Relaxed structures from a DFT study of CH3Cl adsorbed on Mo(321)

They can include metastable forms and reference structures, such as a clean host or a free molecule. Learned potentials proposed many of the starting structures, and made any amorphous part.

A slab (CClH3Mo66), relaxed in rev-vdW-DF2 with the first 30 atoms held:
71
Lattice="9.9571 0 0 -1.9914 11.1768 0 0 0 25" pbc="T T F"
Mo 0 0 6
Mo 7.966 1.863 6
Mo 5.974 3.726 6
Mo 3.983 5.588 6
Mo 1.991 7.451 6
Mo 0 9.314 6
Mo 2.987 0.532 6.841
Mo 0.996 2.395 6.841
Mo 8.961 4.258 6.841
Mo 6.97 6.121 6.841
Mo 4.978 7.983 6.841
Mo 2.987 9.846 6.841
Mo 5.974 1.065 7.683
Mo 3.983 2.927 7.683
Mo 1.991 4.79 7.683
Mo 0 6.653 7.683
Mo 7.966 8.516 7.683
Mo 5.974 10.379 7.683
Mo 8.961 1.597 8.525
Mo 6.97 3.46 8.525
Mo 4.978 5.322 8.525
Mo 2.987 7.185 8.525
Mo 0.996 9.048 8.525
Mo -0.996 10.911 8.525
Mo 3.983 0.266 9.366
Mo 1.991 2.129 9.366
Mo 0 3.992 9.366
Mo 7.966 5.854 9.366
Mo 5.974 7.717 9.366
Mo 3.983 9.58 9.366
Mo 6.992 0.793 10.216
Mo 5 2.653 10.218
Mo 3.004 4.513 10.217
Mo 1.016 6.377 10.216
Mo -0.975 8.246 10.212
Mo 6.991 10.107 10.217
Mo 0.043 1.307 11.071
Mo 8.005 3.169 11.068
Mo 6.009 5.026 11.067
Mo 4.021 6.889 11.071
Mo 2.028 8.755 11.066
Mo 0.038 10.621 11.069
Mo 3.025 1.844 11.908
Mo 1.026 3.712 11.921
Mo -0.984 5.585 11.87
Mo 7.009 7.432 11.904
Mo 5.015 9.294 11.902
Mo 3.026 11.153 11.905
Mo 7.996 0.521 12.773
Mo 6.002 2.376 12.775
Mo 4.007 4.234 12.787
Mo 2.003 6.102 12.771
Mo 0.025 7.965 12.769
Mo 7.987 9.829 12.771
Mo 0.973 1.087 13.489
Mo 8.944 2.964 13.475
Mo 6.952 4.813 13.472
Mo 4.945 6.677 13.479
Mo 2.954 8.529 13.481
Mo 0.965 10.4 13.482
Mo 3.964 1.573 14.236
Mo 7.966 7.154 14.226
Mo 5.945 9.023 14.218
Mo 3.964 10.873 14.219
Mo 2.015 3.391 14.265
Mo -0.029 5.344 14.256
H 2.776 6.325 16.147
Cl 1.217 4.519 16.413
C 2.441 5.788 17.043
H 3.241 5.214 17.52
H 1.882 6.417 17.742

A slab (CClH3Mo66), relaxed in rev-vdW-DF2 with the first 30 atoms held:
71
Lattice="9.9571 0 0 -1.9914 11.1768 0 0 0 25" pbc="T T F"
Mo 0 0 6
Mo 7.966 1.863 6
Mo 5.974 3.726 6
Mo 3.983 5.588 6
Mo 1.991 7.451 6
Mo 0 9.314 6
Mo 2.987 0.532 6.841
Mo 0.996 2.395 6.841
Mo 8.961 4.258 6.841
Mo 6.97 6.121 6.841
Mo 4.978 7.983 6.841
Mo 2.987 9.846 6.841
Mo 5.974 1.065 7.683
Mo 3.983 2.927 7.683
Mo 1.991 4.79 7.683
Mo 0 6.653 7.683
Mo 7.966 8.516 7.683
Mo 5.974 10.379 7.683
Mo 8.961 1.597 8.525
Mo 6.97 3.46 8.525
Mo 4.978 5.322 8.525
Mo 2.987 7.185 8.525
Mo 0.996 9.048 8.525
Mo -0.996 10.911 8.525
Mo 3.983 0.266 9.366
Mo 1.991 2.129 9.366
Mo 0 3.992 9.366
Mo 7.966 5.854 9.366
Mo 5.974 7.717 9.366
Mo 3.983 9.58 9.366
Mo 6.991 0.795 10.212
Mo 5 2.655 10.217
Mo 3.01 4.518 10.216
Mo 1.017 6.378 10.218
Mo -0.979 8.238 10.217
Mo 6.99 10.102 10.216
Mo 0.037 1.304 11.066
Mo 8.004 3.17 11.069
Mo 6.017 5.033 11.071
Mo 4.022 6.894 11.068
Mo 2.026 8.752 11.067
Mo 0.038 10.614 11.071
Mo 3.023 1.843 11.902
Mo 1.035 3.702 11.905
Mo -0.958 5.57 11.908
Mo 7.001 7.437 11.921
Mo 4.991 9.31 11.87
Mo 3.026 11.158 11.905
Mo 7.991 0.514 12.769
Mo 5.996 2.378 12.771
Mo 4.013 4.247 12.773
Mo 2.019 6.102 12.775
Mo 0.024 7.96 12.787
Mo 7.977 9.828 12.77
Mo 0.963 1.078 13.481
Mo 8.931 2.949 13.482
Mo 6.948 4.812 13.489
Mo 4.961 6.69 13.475
Mo 2.969 8.538 13.473
Mo 0.963 10.402 13.479
Mo 3.953 1.572 14.218
Mo 1.973 3.422 14.219
Mo -0.019 5.298 14.236
Mo 3.983 10.879 14.226
Mo 7.99 7.117 14.265
Mo 5.946 9.069 14.256
H -1.212 10.065 16.146
Cl 7.2 8.247 16.414
C -1.523 9.507 17.039
H -0.708 8.926 17.482
H 7.892 10.118 17.766

A slab (CClH3Mo66), relaxed in rev-vdW-DF2 with the first 30 atoms held:
71
Lattice="9.9571 0 0 -1.9914 11.1768 0 0 0 25" pbc="T T F"
Mo 0 0 6
Mo 7.966 1.863 6
Mo 5.974 3.726 6
Mo 3.983 5.588 6
Mo 1.991 7.451 6
Mo 0 9.314 6
Mo 2.987 0.532 6.841
Mo 0.996 2.395 6.841
Mo 8.961 4.258 6.841
Mo 6.97 6.121 6.841
Mo 4.978 7.983 6.841
Mo 2.987 9.846 6.841
Mo 5.974 1.065 7.683
Mo 3.983 2.927 7.683
Mo 1.991 4.79 7.683
Mo 0 6.653 7.683
Mo 7.966 8.516 7.683
Mo 5.974 10.379 7.683
Mo 8.961 1.597 8.525
Mo 6.97 3.46 8.525
Mo 4.978 5.322 8.525
Mo 2.987 7.185 8.525
Mo 0.996 9.048 8.525
Mo -0.996 10.911 8.525
Mo 3.983 0.266 9.366
Mo 1.991 2.129 9.366
Mo 0 3.992 9.366
Mo 7.966 5.854 9.366
Mo 5.974 7.717 9.366
Mo 3.983 9.58 9.366
Mo 6.992 0.79 10.218
Mo 5 2.653 10.215
Mo 3.009 4.518 10.218
Mo 1.019 6.378 10.216
Mo -0.976 8.241 10.217
Mo 6.99 10.1 10.217
Mo 0.038 1.299 11.07
Mo 8.004 3.167 11.066
Mo 6.014 5.03 11.069
Mo 4.026 6.895 11.07
Mo 2.03 8.755 11.07
Mo 0.038 10.615 11.069
Mo 3.026 1.842 11.906
Mo 1.031 3.706 11.904
Mo -0.955 5.567 11.902
Mo 7.001 7.433 11.913
Mo 5.014 9.292 11.887
Mo 3.017 11.16 11.898
Mo 7.986 0.51 12.763
Mo 6.003 2.382 12.774
Mo 4.011 4.242 12.77
Mo 2.024 6.109 12.773
Mo 0.026 7.962 12.775
Mo 7.978 9.82 12.786
Mo 0.964 1.084 13.48
Mo 8.934 2.947 13.48
Mo 6.945 4.802 13.481
Mo 4.961 6.694 13.493
Mo 2.976 8.537 13.472
Mo 0.954 10.4 13.481
Mo 3.958 1.571 14.228
Mo 1.969 3.432 14.219
Mo -0.018 5.292 14.227
Mo 7.955 7.137 14.232
Mo 3.93 10.902 14.191
Mo 6.02 8.997 14.299
H 8.655 0.824 16.327
Cl 6.45 9.654 16.709
H 7.042 0.4 17.041
C 8.127 0.243 17.093
H 8.518 0.413 18.101

A slab (CClH3Mo66), relaxed in rev-vdW-DF2 with the first 30 atoms held:
71
Lattice="9.9571 0 0 -1.9914 11.1768 0 0 0 25" pbc="T T F"
Mo 0 0 6
Mo 7.966 1.863 6
Mo 5.974 3.726 6
Mo 3.983 5.588 6
Mo 1.991 7.451 6
Mo 0 9.314 6
Mo 2.987 0.532 6.841
Mo 0.996 2.395 6.841
Mo 8.961 4.258 6.841
Mo 6.97 6.121 6.841
Mo 4.978 7.983 6.841
Mo 2.987 9.846 6.841
Mo 5.974 1.065 7.683
Mo 3.983 2.927 7.683
Mo 1.991 4.79 7.683
Mo 0 6.653 7.683
Mo 7.966 8.516 7.683
Mo 5.974 10.379 7.683
Mo 8.961 1.597 8.525
Mo 6.97 3.46 8.525
Mo 4.978 5.322 8.525
Mo 2.987 7.185 8.525
Mo 0.996 9.048 8.525
Mo -0.996 10.911 8.525
Mo 3.983 0.266 9.366
Mo 1.991 2.129 9.366
Mo 0 3.992 9.366
Mo 7.966 5.854 9.366
Mo 5.974 7.717 9.366
Mo 3.983 9.58 9.366
Mo 6.992 0.793 10.216
Mo 5 2.653 10.218
Mo 3.004 4.513 10.217
Mo 1.016 6.377 10.216
Mo -0.975 8.246 10.212
Mo 6.992 10.107 10.217
Mo 0.043 1.307 11.071
Mo 8.005 3.169 11.068
Mo 6.009 5.026 11.067
Mo 4.021 6.889 11.071
Mo 2.028 8.755 11.066
Mo 0.038 10.621 11.069
Mo 3.025 1.844 11.908
Mo 1.026 3.712 11.921
Mo -0.984 5.585 11.87
Mo 7.009 7.432 11.904
Mo 5.015 9.294 11.902
Mo 3.026 11.153 11.905
Mo 7.996 0.521 12.773
Mo 6.002 2.377 12.775
Mo 4.007 4.234 12.787
Mo 2.003 6.103 12.77
Mo 0.025 7.965 12.769
Mo 7.987 9.829 12.771
Mo 0.974 1.087 13.489
Mo 8.944 2.964 13.475
Mo 6.952 4.813 13.472
Mo 4.946 6.677 13.479
Mo 2.954 8.529 13.481
Mo 0.965 10.4 13.482
Mo 3.964 1.573 14.236
Mo 7.966 7.153 14.226
Mo 5.945 9.023 14.218
Mo 3.965 10.873 14.219
Mo 2.016 3.392 14.265
Mo -0.029 5.343 14.256
H 2.766 6.345 16.145
Cl 1.225 4.524 16.413
C 2.449 5.794 17.04
H 3.26 5.22 17.497
H 1.896 6.41 17.756
